Relaxed point defects in Na2ZrO3 (C2/c)

Each is one defect in a periodic cell, named by the atoms that it adds and removes. Nearby atoms may have rearranged, and its site needn't be the most stable one. Unless it was free, the lattice is the bulk crystal's, which may come from another functional.

Na in place of one O atom (Na25O35Zr12, charge -1), loosely relaxed in r2SCAN:
72
Lattice="-8.4234 -4.8701 -0.0015 -8.4234 4.8701 -0.0015 1.92 0 -10.8897" pbc="T T T"
Na -7.897 -0.773 -10.872
Na -2.249 -0.773 -10.858
Na -5.205 0.805 -10.869
Na -7.92 2.448 -10.887
Na -2.294 2.41 -10.857
Na 0.385 0.81 -10.848
Na -12.89 0.949 -9.982
O -8.886 -2.305 -9.468
O -0.378 -0.993 -9.353
O -11.637 -0.915 -9.362
O -3.148 -2.259 -9.311
O -5.991 -0.957 -9.338
O -8.997 0.812 -9.306
O -3.476 0.832 -9.347
O -5.979 2.644 -9.323
Zr -7.051 -2.42 -8.195
Zr -9.661 -0.851 -8.155
Na -1.384 0.807 -8.225
Zr -4.158 2.463 -8.179
Zr -6.996 4.104 -8.179
Zr -4.204 -0.816 -8.128
Na -6.972 0.84 -8.122
Zr -9.786 2.419 -8.136
Na -12.581 0.829 -7.638
O -7.792 -4.036 -7.022
O -10.822 -2.256 -7.036
O -13.636 -1.011 -6.957
O -2.401 -0.943 -6.994
O -10.508 0.85 -6.981
O -4.922 0.848 -7.02
O -8.044 2.656 -6.963
O -5.169 -2.169 -6.937
O -8.012 -0.924 -6.832
Na -8.883 -2.459 -5.455
Na -6.144 -0.763 -5.467
Na -0.533 -0.733 -5.475
Na -14.48 0.786 -5.457
Na -8.807 0.771 -5.473
Na -3.177 0.786 -5.484
Na -6.078 2.404 -5.489
Na -3.234 -2.372 -5.399
Na -11.732 -0.829 -5.443
O -4.4 -0.851 -3.865
O -10.042 -0.84 -3.884
O -12.55 0.961 -3.904
O -6.922 0.95 -3.933
O -1.306 0.952 -3.889
O -9.747 2.235 -3.894
O -4.116 2.235 -3.892
O -7.208 4.043 -3.882
O -6.915 -2.663 -3.839
Na -13.575 -0.833 -2.754
Na -7.968 -0.824 -2.85
Zr -10.764 0.782 -2.751
Zr -7.964 2.408 -2.8
Zr -7.975 -4.095 -2.708
Zr -10.774 -2.449 -2.723
Zr -5.139 -2.448 -2.725
Na -2.345 -0.838 -2.712
Zr -5.148 0.797 -2.749
O -9.001 -2.6 -1.606
O -11.523 -0.82 -1.59
O -5.906 -0.81 -1.602
O -8.985 0.949 -1.587
O -3.379 0.956 -1.582
O -11.793 2.227 -1.579
O -6.198 2.217 -1.6
O -8.703 4.007 -1.614
O -14.62 0.991 -1.478
Na -7.239 -2.03 -0.3
Na -6.972 3.746 -0.161
Na -12.495 0.679 -0.045

Na in place of one O atom (Na25O35Zr12, charge +2, atomic moments summing to 0.3 μB), loosely relaxed in r2SCAN:
72
Lattice="-8.4234 -4.8701 -0.0015 -8.4234 4.8701 -0.0015 1.92 0 -10.8897" pbc="T T T"
Na -12.817 0.957 -10.04
O -5.979 -0.996 -9.351
O -11.626 -0.894 -9.352
O -3.169 -2.255 -9.298
O -8.767 -2.21 -9.303
O -0.331 -0.976 -9.318
O -9.067 0.834 -9.326
O -3.477 0.844 -9.332
O -5.973 2.669 -9.317
Zr -9.85 -0.767 -8.192
Zr -4.193 -0.771 -8.168
Na -7.007 0.838 -8.194
Na -1.367 0.839 -8.188
Zr -9.837 2.436 -8.191
Zr -4.201 2.434 -8.161
Zr -7.05 -2.306 -8.09
Zr -7.045 3.97 -8.083
Na -12.599 0.84 -7.551
O -7.654 -4.033 -7.122
O -10.862 -2.217 -7.055
O -5.264 -2.186 -7.008
O -13.679 -0.997 -6.969
O -2.428 -0.964 -7.024
O -8.044 -0.942 -6.982
O -10.494 0.838 -6.998
O -4.94 0.839 -7.033
O -8.045 2.617 -6.994
Na -8.8 0.766 -5.458
Na -8.911 -2.399 -5.398
Na -3.222 -2.35 -5.355
Na -11.766 -0.863 -5.371
Na -0.576 -0.8 -5.394
Na -6.123 -0.746 -5.414
Na -14.501 0.727 -5.367
Na -3.193 0.759 -5.441
Na -6.031 2.415 -5.408
O -10.019 -0.846 -3.894
O -4.396 -0.848 -3.88
O -12.543 0.956 -3.909
O -6.914 0.958 -3.921
O -1.293 0.956 -3.881
O -9.725 2.234 -3.907
O -4.095 2.23 -3.889
O -7.216 4.045 -3.882
O -6.914 -2.66 -3.839
Na -7.956 -0.822 -2.833
Zr -10.749 0.779 -2.766
Zr -7.959 2.404 -2.784
Zr -7.966 -4.1 -2.702
Zr -10.765 -2.451 -2.725
Zr -5.131 -2.448 -2.733
Na -13.568 -0.838 -2.74
Na -2.337 -0.84 -2.714
Zr -5.131 0.788 -2.742
O -9.013 -2.637 -1.569
O -11.498 -0.833 -1.588
O -5.877 -0.811 -1.6
O -8.981 0.951 -1.59
O -3.375 0.96 -1.558
O -11.785 2.227 -1.6
O -6.184 2.211 -1.61
O -8.69 4.01 -1.574
O -14.629 0.998 -1.454
Na -7.237 -1.999 -0.352
Na -6.939 3.715 -0.183
Na -12.474 0.666 -0.143
Na -9.844 2.456 -0.05
Na -9.804 -0.754 -0.012
Na -4.161 -0.799 -0.027
Na -1.548 0.743 -0.041
Na -7.106 0.786 -0.036
Na -4.207 2.412 -0.005

Na in place of one Zr atom (Na25O36Zr11, charge -3), loosely relaxed in r2SCAN:
72
Lattice="-8.4234 -4.8701 -0.0015 -8.4234 4.8701 -0.0015 1.92 0 -10.8897" pbc="T T T"
Na -5.098 -2.422 -10.841
Na -2.269 -0.788 -10.849
Na -7.837 -0.737 -10.799
Na 0.437 0.721 -10.775
Na -10.813 0.808 -10.811
Na -5.137 0.798 -10.837
Na -7.795 2.437 -10.753
Na -2.285 2.382 -10.801
Na -13.539 -0.684 -10.747
O -6.173 -3.859 -9.436
O -11.561 -0.963 -9.357
O -0.524 -1.011 -9.449
O -5.814 2.469 -9.434
O -3.205 -2.276 -9.322
O -8.76 -2.242 -9.341
O -5.937 -0.895 -9.342
O -9.044 0.815 -9.349
O -3.375 0.78 -9.323
Zr -6.982 -2.545 -8.171
Zr -4.174 -0.797 -8.208
Na -12.637 0.802 -8.165
Na -1.329 0.802 -8.175
Na -6.983 0.867 -8.17
Zr -9.695 2.491 -8.176
Zr -4.271 2.492 -8.164
Na -6.982 4.073 -8.169
Zr -9.793 -0.796 -8.132
O -10.761 -2.277 -7.018
O -5.206 -2.241 -6.998
O -2.404 -0.964 -6.983
O -8.029 -0.897 -6.998
O -10.591 0.78 -7.017
O -4.921 0.815 -6.991
O -7.793 -3.859 -6.904
O -13.442 -1.011 -6.891
O -8.151 2.469 -6.907
Na -0.428 -0.685 -5.592
Na -14.404 0.719 -5.563
Na -6.17 2.436 -5.589
Na -8.869 -2.422 -5.499
Na -11.698 -0.789 -5.491
Na -6.13 -0.737 -5.541
Na -8.829 0.797 -5.503
Na -3.152 0.807 -5.531
Na -11.681 2.382 -5.54
O -6.908 -2.636 -3.863
O -4.399 -0.835 -3.885
O -12.517 0.961 -3.884
O -6.912 0.965 -3.896
O -1.294 0.97 -3.876
O -4.077 2.228 -3.856
O -7.212 4.04 -3.869
O -10.012 -0.83 -3.849
O -9.721 2.227 -3.837
Zr -7.944 -4.079 -2.725
Zr -10.746 -2.446 -2.704
Zr -5.14 -2.446 -2.746
Na -13.558 -0.837 -2.728
Na -7.943 -0.828 -2.725
Na -2.328 -0.837 -2.721
Zr -10.752 0.793 -2.702
Zr -5.134 0.793 -2.75
Zr -7.943 2.429 -2.726
O -8.979 -2.637 -1.586
O -11.487 -0.835 -1.566
O -5.874 -0.83 -1.601
O -14.593 0.969 -1.575
O -8.974 0.964 -1.555
O -3.369 0.961 -1.567
O -11.809 2.227 -1.594
O -6.165 2.227 -1.614
O -8.674 4.039 -1.582

Na in place of one Zr atom (Na25O36Zr11, charge -2, atomic moments summing to 0.8 μB), loosely relaxed in r2SCAN:
72
Lattice="-8.4234 -4.8701 -0.0015 -8.4234 4.8701 -0.0015 1.92 0 -10.8897" pbc="T T T"
Na -5.102 -2.412 -10.869
Na -2.265 -0.786 -10.874
Na -5.136 0.783 -10.863
Na -13.519 -0.698 -10.778
Na -7.842 -0.739 -10.827
Na 0.434 0.736 -10.806
Na -10.808 0.799 -10.839
Na -7.808 2.435 -10.781
Na -2.289 2.401 -10.833
O -6.179 -3.866 -9.42
O -0.521 -1.013 -9.439
O -5.813 2.475 -9.424
O -3.192 -2.278 -9.323
O -8.759 -2.234 -9.332
O -11.557 -0.967 -9.346
O -5.944 -0.911 -9.341
O -9.051 0.812 -9.337
O -3.382 0.791 -9.323
Zr -6.985 -2.491 -8.167
Zr -4.174 -0.795 -8.197
Na -12.638 0.801 -8.161
Na -1.329 0.801 -8.177
Na -6.983 0.869 -8.171
Zr -9.734 2.467 -8.171
Zr -4.234 2.465 -8.173
Na -6.981 4.064 -8.169
Zr -9.79 -0.795 -8.143
O -10.773 -2.277 -7.018
O -5.208 -2.234 -7.009
O -2.409 -0.967 -6.994
O -8.023 -0.91 -6.998
O -10.584 0.793 -7.016
O -4.915 0.81 -7.003
O -7.787 -3.867 -6.918
O -13.443 -1.014 -6.901
O -8.153 2.475 -6.916
Na -0.448 -0.697 -5.562
Na -6.156 2.434 -5.56
Na -8.865 -2.413 -5.47
Na -11.7 -0.789 -5.467
Na -6.124 -0.739 -5.512
Na -14.4 0.732 -5.534
Na -8.83 0.782 -5.475
Na -3.157 0.8 -5.503
Na -11.678 2.401 -5.508
O -6.906 -2.639 -3.871
O -10.01 -0.831 -3.854
O -4.397 -0.833 -3.888
O -12.517 0.961 -3.888
O -6.914 0.965 -3.9
O -1.292 0.971 -3.881
O -4.081 2.23 -3.862
O -7.214 4.04 -3.876
O -9.72 2.228 -3.844
Zr -7.944 -4.077 -2.726
Zr -10.747 -2.444 -2.706
Zr -5.138 -2.443 -2.745
Na -13.56 -0.836 -2.728
Na -7.943 -0.83 -2.724
Na -2.326 -0.836 -2.722
Zr -10.751 0.793 -2.703
Zr -5.137 0.792 -2.749
Zr -7.943 2.427 -2.726
O -8.98 -2.639 -1.578
O -11.489 -0.834 -1.563
O -5.876 -0.831 -1.596
O -14.595 0.971 -1.571
O -8.973 0.966 -1.55
O -3.37 0.962 -1.564
O -11.806 2.23 -1.588
O -6.167 2.227 -1.606
O -8.672 4.04 -1.575

Zr in place of one O atom (Na24O35Zr13, charge +2, atomic moments summing to 1.3 μB), loosely relaxed in r2SCAN:
72
Lattice="-8.4234 -4.8701 -0.0015 -8.4234 4.8701 -0.0015 1.92 0 -10.8897" pbc="T T T"
Na -7.886 -0.742 -10.867
Na -5.205 0.779 -10.855
Na -7.935 2.448 -10.883
Na -2.278 -0.713 -10.831
Na 0.382 0.807 -10.807
Na -2.326 2.419 -10.828
O -6.357 -4.015 -9.268
O -8.757 -2.246 -9.27
O -3.127 -2.17 -9.281
O -11.566 -0.982 -9.328
O -0.326 -0.924 -9.285
O -3.464 0.835 -9.263
O -9.057 0.853 -9.334
O -5.956 -0.965 -9.24
O -5.949 2.669 -9.249
Na -12.65 0.862 -8.825
Zr -9.784 -0.774 -8.17
Zr -9.774 2.469 -8.164
Zr -7.005 -2.379 -8.119
Zr -4.168 -0.771 -8.099
Na -1.374 0.848 -8.106
Na -6.995 0.852 -8.139
Zr -4.166 2.445 -8.128
Zr -6.983 4.074 -8.133
O -10.847 -2.209 -6.989
O -8.037 -0.943 -6.983
O -10.415 0.85 -7.026
O -4.915 0.853 -6.958
O -8.026 2.671 -6.986
O -5.234 -2.273 -6.906
O -2.418 -0.954 -6.943
O -13.63 -0.913 -6.92
O -7.651 -4.014 -6.806
Na -12.397 0.877 -6.434
Na -9.043 -2.354 -5.414
Na -0.61 -0.787 -5.406
Na -6.141 -0.646 -5.446
Na -8.804 0.778 -5.432
Na -3.212 0.799 -5.367
Na -6.108 2.399 -5.443
Na -11.828 -1.116 -5.258
Zr -6.301 -4.022 -5.071
Na -3.193 -2.063 -5.147
O -12.696 0.963 -4.071
O -10.094 -0.842 -3.857
O -6.951 0.991 -3.871
O -9.769 2.273 -3.873
O -7.172 4.09 -3.942
O -4.459 -0.796 -3.789
O -1.382 0.966 -3.797
O -4.156 2.236 -3.799
Na -8.014 -0.795 -2.74
Zr -10.784 0.79 -2.747
Zr -5.201 0.814 -2.674
Zr -7.998 2.429 -2.727
Zr -8.045 -4.057 -2.607
Zr -10.814 -2.448 -2.634
Zr -5.195 -2.405 -2.608
Na -13.608 -0.832 -2.595
Na -2.385 -0.809 -2.589
O -11.546 -0.787 -1.554
O -9.044 0.968 -1.607
O -11.819 2.193 -1.605
O -9.021 -2.571 -1.526
O -5.984 -0.818 -1.534
O -14.668 1.016 -1.45
O -3.432 0.984 -1.48
O -6.264 2.256 -1.54
O -8.715 3.997 -1.55
Na -7.134 -2.3 -0.042
Na -12.647 0.734 -0.048
Na -6.984 4.001 -0.04

Zr in place of one O atom (Na24O35Zr13, charge +4), loosely relaxed in r2SCAN:
72
Lattice="-8.4234 -4.8701 -0.0015 -8.4234 4.8701 -0.0015 1.92 0 -10.8897" pbc="T T T"
Zr -12.677 0.932 -9.762
O -3.202 -2.288 -9.38
O -5.932 -0.998 -9.397
O -11.683 -0.786 -9.415
O -8.754 -2.184 -9.322
O -0.311 -0.96 -9.337
O -9.066 0.855 -9.34
O -3.488 0.882 -9.338
O -5.955 2.673 -9.31
Zr -4.203 -0.718 -8.174
Na -6.997 0.857 -8.235
Na -1.363 0.861 -8.215
Zr -9.743 2.466 -8.168
Zr -7.003 -2.334 -8.148
Zr -9.756 -0.748 -8.15
Zr -4.219 2.442 -8.141
Zr -7.002 4.038 -8.127
O -7.66 -4.007 -7.106
O -10.853 -2.188 -7.112
O -2.421 -0.949 -7.095
O -5.265 -2.105 -7.028
O -13.676 -1.001 -6.959
O -8.042 -0.924 -7.002
O -10.505 0.87 -7.047
O -4.936 0.86 -7.038
O -8.039 2.639 -7.014
Na -12.642 0.913 -6.641
Na -8.926 -2.433 -5.453
Na -6.119 -0.636 -5.513
Na -8.791 0.755 -5.48
Na -3.184 0.753 -5.451
Na -11.762 -1.027 -5.358
Na -0.528 -0.788 -5.424
Na -6.079 2.413 -5.44
Na -3.066 -2.205 -5.328
Na -14.691 0.655 -5.261
O -4.37 -0.838 -3.965
O -12.531 0.967 -4.047
O -9.714 2.227 -3.957
O -10.014 -0.887 -3.947
O -6.918 0.937 -3.95
O -1.283 0.906 -3.887
O -4.104 2.209 -3.925
O -7.227 4.036 -3.829
O -6.875 -2.791 -3.631
Zr -5.029 -2.351 -2.855
Na -7.952 -0.863 -2.898
Zr -10.73 0.748 -2.868
Na -13.577 -0.848 -2.777
Zr -5.15 0.825 -2.753
Zr -7.978 2.358 -2.814
Zr -8.103 -4.156 -2.661
Zr -10.798 -2.461 -2.729
Na -2.346 -0.847 -2.698
O -11.517 -0.844 -1.665
O -5.824 -0.83 -1.664
O -11.794 2.192 -1.683
O -9.067 -2.648 -1.585
O -9.005 0.908 -1.638
O -3.393 0.96 -1.579
O -6.191 2.194 -1.636
O -8.76 3.946 -1.588
O -14.765 0.893 -0.81
Na -7.318 -1.898 -0.479
Na -12.267 0.633 -0.243
Na -7.065 3.6 -0.233
Na -9.802 -0.78 -0.057
Na -4.144 -0.765 -0.059
Na -9.864 2.443 -0.08
Na -7.11 0.786 -0.038
Na -1.539 0.761 -0.005
Na -4.224 2.414 -0.011

Zr in place of one O atom (Na24O35Zr13, charge +6), loosely relaxed in r2SCAN:
72
Lattice="-8.4234 -4.8701 -0.0015 -8.4234 4.8701 -0.0015 1.92 0 -10.8897" pbc="T T T"
Na -7.953 -0.648 -10.878
Na -2.398 -0.278 -10.853
Na -5.271 0.885 -10.878
Na -7.623 2.533 -10.86
Na -5.03 3.98 -10.878
Na -10.746 -2.421 -10.842
Na -10.058 2.444 -10.566
O -6.186 -3.892 -9.437
O -3.492 -2.251 -9.432
O -8.917 -2.239 -9.333
O -5.957 -1.068 -9.346
O -0.435 -0.995 -9.257
O -3.458 0.889 -9.303
O -5.998 2.674 -9.253
O -11.635 -0.984 -9.246
O -9.229 0.887 -9.225
Zr -7.294 -2.416 -8.312
Zr -4.138 -0.589 -8.265
Na -12.62 0.804 -8.181
Zr -7.028 4.108 -8.166
Na -7.052 0.849 -8.129
Zr -9.934 -0.748 -8.049
Na -1.434 0.845 -8.04
Zr -4.256 2.522 -8.049
Zr -9.758 2.434 -7.902
O -7.669 -3.96 -7.061
O -8.019 -0.979 -7.044
O -2.592 -1.03 -6.991
O -13.717 -0.918 -6.975
O -5.006 0.766 -7.027
O -10.911 -2.223 -6.943
O -10.6 0.844 -6.884
O -8.044 2.702 -6.935
Na -8.885 -2.418 -5.36
Na -11.808 -0.759 -5.354
Na -3.256 0.779 -5.394
Na -6.154 2.454 -5.4
Na -0.548 -0.771 -5.294
Na -6.266 -0.68 -5.333
Na -14.53 0.572 -5.298
Na -8.826 0.673 -5.315
Na -11.54 2.421 -5.258
O -12.593 0.937 -3.877
O -9.717 2.223 -3.85
O -6.928 -2.7 -3.806
O -10.025 -0.871 -3.832
O -4.507 -0.832 -3.792
O -6.922 0.958 -3.836
O -4.122 2.241 -3.807
O -7.214 4.047 -3.803
O -1.295 0.985 -3.746
Zr -5.132 -2.475 -2.786
Zr -7.996 -4.141 -2.701
Zr -10.817 -2.417 -2.688
Na -13.586 -0.843 -2.713
Na -7.972 -0.833 -2.708
Na -2.363 -0.838 -2.665
Zr -10.741 0.77 -2.712
Zr -5.157 0.868 -2.716
Zr -7.979 2.407 -2.692
O -11.819 2.205 -1.676
O -11.508 -0.855 -1.534
O -9.016 0.972 -1.513
O -3.395 0.981 -1.525
O -6.185 2.208 -1.518
O -8.689 4.031 -1.511
O -8.761 -2.576 -1.279
O -6.078 -1.04 -1.264
O -14.657 1.023 -1.287
Na -12.796 0.28 -0.093
Na -1.537 0.681 -0.055
Zr -7.053 -2.435 -0.035

Zr in place of one O atom (Na24O35Zr13, charge -2), loosely relaxed in r2SCAN:
72
Lattice="-8.4234 -4.8701 -0.0015 -8.4234 4.8701 -0.0015 1.92 0 -10.8897" pbc="T T T"
Na -5.124 -2.336 -10.856
Na -7.859 -0.751 -10.856
Na 0.388 0.78 -10.876
Na -2.276 -0.755 -10.82
Na -5.25 0.749 -10.817
Na -8.025 2.419 -10.829
Na -10.864 1.178 -10.655
Zr -5.31 4.087 -10.672
Na -2.181 2.088 -10.61
O -11.56 -0.849 -9.537
O -6.179 2.368 -9.4
O -8.806 -2.19 -9.301
O -5.999 -0.946 -9.298
O -0.496 -0.911 -9.301
O -3.474 0.838 -9.294
O -9.125 0.903 -9.267
O -3.201 -2.153 -9.232
Zr -4.332 2.611 -8.291
Zr -6.946 4.134 -8.31
Zr -9.899 -0.757 -8.166
Zr -7.055 -2.334 -8.092
Zr -4.231 -0.696 -8.103
Na -7.08 0.847 -8.105
Na -12.653 0.912 -8.11
Na -1.408 0.859 -8.058
Zr -9.78 2.527 -8.058
O -7.754 -3.95 -7.038
O -10.877 -2.2 -7.046
O -10.639 0.843 -6.983
O -5.022 0.858 -6.987
O -5.293 -2.189 -6.95
O -13.691 -0.95 -6.911
O -8.114 -0.914 -6.95
O -2.468 -0.902 -6.899
O -8.122 2.579 -6.918
Na -6.214 2.365 -5.55
Na -6.081 -4.016 -5.504
Na -11.726 -0.719 -5.533
Na -3.222 0.899 -5.514
Na -8.887 -2.411 -5.397
Na -3.299 -2.385 -5.412
Na -0.49 -0.755 -5.356
Na -6.145 -0.713 -5.394
Na -8.846 0.811 -5.405
O -10.033 -0.823 -3.919
O -12.538 0.998 -3.908
O -1.303 0.975 -3.855
O -4.107 2.209 -3.858
O -6.917 -2.632 -3.803
O -4.429 -0.834 -3.824
O -6.909 0.97 -3.821
O -9.735 2.253 -3.821
O -7.263 4.048 -3.739
Na -13.573 -0.833 -3.344
Zr -10.727 -2.466 -2.738
Zr -5.173 -2.45 -2.701
Na -7.968 -0.824 -2.725
Na -2.374 -0.824 -2.739
Zr -10.731 0.83 -2.732
Zr -5.168 0.805 -2.685
Zr -7.954 -4.104 -2.512
Zr -7.951 2.452 -2.51
O -8.998 -2.552 -1.55
O -11.372 -0.829 -1.603
O -5.893 -0.838 -1.528
O -9.002 0.911 -1.514
O -3.36 0.979 -1.524
O -11.808 2.218 -1.546
O -8.931 4.034 -1.498
O -14.521 0.946 -1.398
O -6.099 2.225 -1.399
Na -13.312 -0.867 -0.951

Zr in place of one O atom (Na24O35Zr13, charge -4), loosely relaxed in r2SCAN:
72
Lattice="-8.4234 -4.8701 -0.0015 -8.4234 4.8701 -0.0015 1.92 0 -10.8897" pbc="T T T"
Na -7.827 -0.83 -10.886
Na -7.89 2.453 -10.858
Na -10.77 0.771 -10.757
Na -5.222 0.874 -10.81
Na -4.595 -1.696 -10.681
Na -0.276 0.852 -10.658
O -8.844 -2.192 -9.322
O -11.485 -1.012 -9.291
O -0.421 -1.027 -9.329
O -3.357 0.868 -9.285
O -5.863 2.579 -9.311
O -3.039 -2.117 -9.217
O -5.84 -0.675 -9.181
O -9.025 0.852 -9.246
Zr -6.846 -2.541 -8.478
Zr -6.919 4.183 -8.326
Na -12.494 0.856 -8.156
Zr -9.674 -0.787 -8.067
Na -1.329 0.845 -8.059
Zr -4.116 2.49 -8.093
Zr -4.148 -0.752 -8.021
Na -6.951 0.881 -8.05
Zr -9.726 2.473 -8.039
O -7.679 -4.077 -7.082
O -5.12 -2.243 -7.018
O -13.558 -0.965 -6.978
O -10.774 -2.236 -6.93
O -8.041 -0.856 -6.911
O -2.344 -0.922 -6.852
O -10.561 0.84 -6.943
O -4.852 0.893 -6.91
O -8.029 2.613 -6.929
Na -14.392 0.812 -5.566
Na -8.775 -2.512 -5.539
Na -6.195 -0.869 -5.482
Na -0.451 -0.703 -5.473
Na -6.123 2.455 -5.482
Na -3.282 -2.423 -5.352
Na -11.746 -0.753 -5.424
Na -8.842 0.751 -5.371
Na -3.182 0.774 -5.428
O -1.439 0.918 -4.061
O -6.941 -2.574 -4.041
O -4.462 -0.879 -3.888
O -6.998 0.917 -3.915
O -4.19 2.223 -3.939
O -7.188 3.935 -3.923
O -10.041 -0.822 -3.829
O -12.591 0.918 -3.844
O -9.789 2.209 -3.828
Zr -7.982 -4.012 -2.857
Zr -10.773 -2.523 -2.815
Na -13.594 -0.893 -2.764
Zr -5.179 0.738 -2.827
Na -7.989 -0.861 -2.679
Na -2.398 -0.865 -2.732
Zr -7.998 2.45 -2.749
Zr -5.353 -2.563 -2.624
Zr -10.844 0.773 -2.632
O -11.545 -0.86 -1.553
O -5.848 -0.782 -1.572
O -3.483 0.919 -1.588
O -6.223 2.171 -1.61
O -8.731 3.992 -1.556
O -9.328 -2.835 -1.455
O -9.016 0.922 -1.509
O -11.82 2.229 -1.497
O -14.447 0.685 -1.333
Zr -7.94 -3.862 -0.239
Na -12.585 -2.375 -0.026
Na -4.069 -0.864 -0.037
Na -6.561 3.621 -0.025

Zr in place of one O atom (Na24O35Zr13, charge +3, atomic moments summing to 0.7 μB), loosely relaxed in r2SCAN:
72
Lattice="-8.4234 -4.8701 -0.0015 -8.4234 4.8701 -0.0015 1.92 0 -10.8897" pbc="T T T"
Na -7.913 2.459 -10.867
Na -7.883 -0.748 -10.843
Na -2.289 -0.677 -10.804
Na -5.201 0.782 -10.843
Na 0.366 0.817 -10.778
Na -2.32 2.419 -10.812
O -8.758 -2.248 -9.261
O -3.129 -2.167 -9.285
O -11.572 -0.977 -9.316
O -0.328 -0.916 -9.282
O -3.462 0.848 -9.254
O -9.051 0.857 -9.339
O -6.368 -4.012 -9.25
O -5.959 -0.958 -9.244
O -5.951 2.678 -9.235
Na -12.66 0.868 -8.847
Zr -9.78 -0.765 -8.168
Zr -9.773 2.467 -8.164
Zr -6.995 -2.353 -8.131
Zr -4.162 -0.765 -8.093
Na -6.995 0.858 -8.133
Na -1.373 0.85 -8.093
Zr -4.163 2.445 -8.112
Zr -6.987 4.064 -8.144
O -10.849 -2.203 -6.982
O -8.032 -0.948 -6.973
O -10.399 0.853 -7.019
O -4.915 0.854 -6.952
O -8.025 2.679 -6.981
O -5.238 -2.269 -6.92
O -2.419 -0.959 -6.94
O -13.654 -0.89 -6.873
O -7.627 -4.005 -6.732
Na -12.384 0.893 -6.49
Na -6.127 -0.648 -5.461
Na -6.11 2.37 -5.463
Na -9.063 -2.32 -5.416
Na -0.626 -0.808 -5.405
Na -8.795 0.787 -5.442
Na -3.199 0.796 -5.378
Na -11.828 -1.11 -5.259
Na -3.212 -2.086 -5.154
Zr -6.309 -4.074 -5.117
O -12.842 0.94 -4.151
O -10.092 -0.833 -3.855
O -6.947 0.98 -3.869
O -9.768 2.266 -3.862
O -7.173 4.078 -3.937
O -4.455 -0.8 -3.793
O -1.34 0.985 -3.802
O -4.146 2.231 -3.801
Na -8.004 -0.806 -2.739
Zr -10.713 0.773 -2.712
Zr -5.193 0.824 -2.683
Zr -7.974 2.432 -2.748
Zr -8.077 -4.071 -2.57
Zr -10.825 -2.443 -2.625
Zr -5.197 -2.378 -2.62
Na -13.598 -0.823 -2.597
Na -2.391 -0.817 -2.597
O -11.853 2.174 -1.661
O -9.03 0.956 -1.595
O -9.025 -2.581 -1.514
O -11.535 -0.788 -1.548
O -5.981 -0.834 -1.546
O -14.678 1.022 -1.519
O -3.429 0.984 -1.485
O -6.259 2.254 -1.55
O -8.718 3.989 -1.546
Na -7.129 -2.301 -0.042
Na -12.638 0.735 -0.044
Na -6.972 3.971 -0.035

Zr in place of one O atom (Na24O35Zr13, charge +1, atomic moments summing to 0.7 μB), loosely relaxed in r2SCAN:
72
Lattice="-8.4234 -4.8701 -0.0015 -8.4234 4.8701 -0.0015 1.92 0 -10.8897" pbc="T T T"
Na -7.884 -0.755 -10.875
Na -2.277 -0.722 -10.864
Na -5.212 0.781 -10.879
Na 0.431 0.772 -10.853
Na -7.928 2.455 -10.887
Na -2.326 2.429 -10.85
O -6.354 -4.014 -9.256
O -8.756 -2.242 -9.264
O -3.118 -2.162 -9.29
O -11.563 -0.979 -9.333
O -5.963 -0.958 -9.253
O -0.323 -0.922 -9.274
O -3.462 0.843 -9.277
O -9.06 0.858 -9.326
O -5.953 2.67 -9.244
Na -12.641 0.873 -8.845
Zr -9.786 -0.771 -8.167
Zr -9.777 2.476 -8.161
Zr -7.004 -2.376 -8.111
Zr -4.17 -0.765 -8.115
Na -6.995 0.858 -8.137
Na -1.369 0.852 -8.113
Zr -4.166 2.448 -8.133
Zr -6.979 4.08 -8.115
O -10.844 -2.207 -6.992
O -8.039 -0.929 -6.992
O -10.441 0.854 -7.027
O -4.911 0.854 -6.968
O -8.028 2.668 -6.981
O -5.223 -2.237 -6.942
O -13.618 -0.933 -6.936
O -2.417 -0.949 -6.947
O -7.652 -4.008 -6.803
Na -12.442 0.889 -6.435
Na -9.033 -2.343 -5.395
Na -0.611 -0.783 -5.397
Na -6.14 -0.663 -5.42
Na -8.81 0.772 -5.412
Na -3.218 0.793 -5.355
Na -6.107 2.409 -5.421
Na -11.828 -1.105 -5.248
Na -3.19 -2.069 -5.139
Zr -6.314 -4.021 -5.017
O -12.709 0.957 -4.085
O -7.161 4.025 -3.955
O -10.099 -0.839 -3.857
O -6.944 0.975 -3.863
O -9.766 2.273 -3.869
O -4.424 -0.785 -3.777
O -1.392 0.951 -3.809
O -4.162 2.236 -3.803
Zr -7.995 -4.074 -2.657
Na -8.014 -0.794 -2.745
Zr -10.764 0.793 -2.72
Zr -5.208 0.811 -2.687
Zr -7.991 2.483 -2.717
Zr -10.789 -2.462 -2.622
Zr -5.231 -2.422 -2.628
Na -13.598 -0.829 -2.601
Na -2.385 -0.811 -2.58
O -9.051 0.95 -1.588
O -11.819 2.188 -1.609
O -9.041 -2.549 -1.521
O -11.552 -0.792 -1.547
O -5.989 -0.818 -1.53
O -3.428 0.983 -1.474
O -6.255 2.267 -1.533
O -8.757 3.969 -1.493
O -14.666 1 -1.406
Na -7.169 -2.301 -0.072
Na -12.65 0.742 -0.061
Na -6.99 4.004 -0.043
